Relaxed structures: P-3m1 TiS2(0001) on P-3m1 La2O2Se(0001)

4 cells of TiS2(0001) on 3 of La2O2Se(0001), with [2-1-10] along [1-100]; the film is strained by +3.4% and +3.4% in the plane and −2.2% along its normal. The learned potential PET-MAD placed the film on the substrate, for up to three pairs of terminations. DFT then relaxed up to 6 Å on each side of the interface, with the rest of the substrate held and the rest of the film rigid, and the same atoms of each slab alone.

The interface (18 La, 18 O, 32 S, 9 Se and 16 Ti atoms), relaxed in r2SCAN+rVV10:
93
Lattice="0 7.0564 0 -6.111 -3.5282 0 0 0 56" pbc="T T F"
O -2.039 -1.178 7.15
O -4.076 2.351 7.15
O -0.002 2.351 7.15
La -4.077 -2.352 7.694
La -2.04 1.176 7.694
La -0.003 4.704 7.694
Se -4.075 0.003 9.774
Se -0.001 0.003 9.774
Se -2.038 3.531 9.774
La -2.037 -1.176 11.848
La -4.074 2.352 11.848
La 0 2.352 11.848
O -4.074 -2.352 12.478
O -2.037 1.176 12.478
O 0 4.704 12.478
O -2.037 -1.176 14.248
O -4.074 2.352 14.248
O 0 2.352 14.248
La -4.074 -2.352 14.878
La -2.037 1.176 14.878
La 0 4.704 14.878
Se -4.074 0 16.939
Se 0 0 16.939
Se -2.037 3.528 16.939
La -2.037 -1.176 19
La -4.074 2.352 19
La 0 2.352 19
O -4.074 -2.352 19.631
O -2.037 1.176 19.631
O 0 4.704 19.631
O -2.037 -1.176 21.401
O -4.074 2.352 21.401
O 0 2.352 21.401
La -4.075 -2.351 22.034
La -2.038 1.176 22.034
La -0.002 4.705 22.034
Se -6.1 -3.522 24.086
Se -4.085 0.006 24.085
Se -2.038 3.515 24.085
La -4.074 2.348 26.206
La 0.001 2.351 26.208
La -2.035 5.878 26.166
O -4.065 -2.347 26.614
O -2.037 1.163 26.614
O -0.01 4.707 26.614
S -5.017 0.564 29.388
S -1.979 2.365 29.39
S -5.056 4.093 29.393
S -1.985 5.869 29.375
Ti -6.065 -1.185 30.749
Ti -3.032 0.554 30.776
Ti -6.051 2.378 30.766
Ti -2.971 4.085 30.776
S -4.014 -1.181 32.114
S -0.96 0.574 32.111
S -4.019 2.341 32.11
S -0.966 4.108 32.113
S -5.035 0.58 35.036
S -1.98 2.344 35.036
S -5.035 4.108 35.036
S -1.98 5.872 35.036
Ti -6.053 -1.185 36.394
Ti -2.998 0.579 36.394
Ti -6.053 2.343 36.394
Ti -2.998 4.107 36.394
S -4.018 -1.185 37.75
S -0.962 0.579 37.75
S -4.018 2.344 37.75
S -0.962 4.108 37.75
S -5.035 0.58 40.633
S -1.98 2.344 40.633
S -5.035 4.108 40.633
S -1.98 5.872 40.633
Ti -6.053 -1.185 41.991
Ti -2.998 0.579 41.991
Ti -6.053 2.343 41.991
Ti -2.998 4.107 41.991
S -4.018 -1.185 43.347
S -0.962 0.579 43.347
S -4.018 2.344 43.347
S -0.962 4.108 43.347
S -5.035 0.589 46.224
S -1.98 2.353 46.224
S -5.035 4.117 46.224
S -1.98 5.882 46.224
Ti -6.057 -1.185 47.578
Ti -3.001 0.579 47.578
Ti -6.057 2.343 47.578
Ti -3.001 4.107 47.578
S -4.018 -1.176 48.931
S -0.963 0.588 48.931
S -4.018 2.352 48.931
S -0.963 4.117 48.931

The strained slab of P-3m1 TiS2(0001) alone (32 S and 16 Ti atoms), relaxed in r2SCAN+rVV10:
48
Lattice="0 7.0564 0 -6.111 -3.5282 0 0 0 33.6" pbc="T T F"
S -5.044 0.569 7.057
S -1.993 2.341 7.053
S -5.044 4.103 7.054
S -1.988 5.862 7.057
Ti -5.989 -1.202 8.417
Ti -3.013 0.592 8.393
Ti -6.1 2.372 8.407
Ti -2.965 4.053 8.433
S -4.024 -1.187 9.771
S -0.968 0.573 9.768
S -4.018 2.333 9.768
S -0.966 4.105 9.769
S -5.031 0.575 12.652
S -1.975 2.339 12.652
S -5.031 4.103 12.652
S -1.975 5.868 12.652
Ti -6.049 -1.189 14.01
Ti -2.993 0.575 14.01
Ti -6.049 2.339 14.01
Ti -2.993 4.103 14.01
S -4.013 -1.189 15.367
S -0.958 0.575 15.367
S -4.013 2.339 15.367
S -0.958 4.103 15.367
S -5.031 0.575 18.249
S -1.975 2.339 18.249
S -5.031 4.103 18.249
S -1.975 5.868 18.249
Ti -6.049 -1.189 19.607
Ti -2.993 0.575 19.607
Ti -6.049 2.339 19.607
Ti -2.993 4.103 19.607
S -4.013 -1.189 20.963
S -0.958 0.575 20.963
S -4.013 2.339 20.963
S -0.958 4.103 20.963
S -5.03 0.585 23.84
S -1.975 2.349 23.84
S -5.03 4.113 23.84
S -1.975 5.877 23.84
Ti -6.052 -1.189 25.194
Ti -2.997 0.575 25.194
Ti -6.052 2.339 25.194
Ti -2.997 4.103 25.194
S -4.014 -1.18 26.547
S -0.958 0.584 26.547
S -4.014 2.348 26.547
S -0.958 4.112 26.547
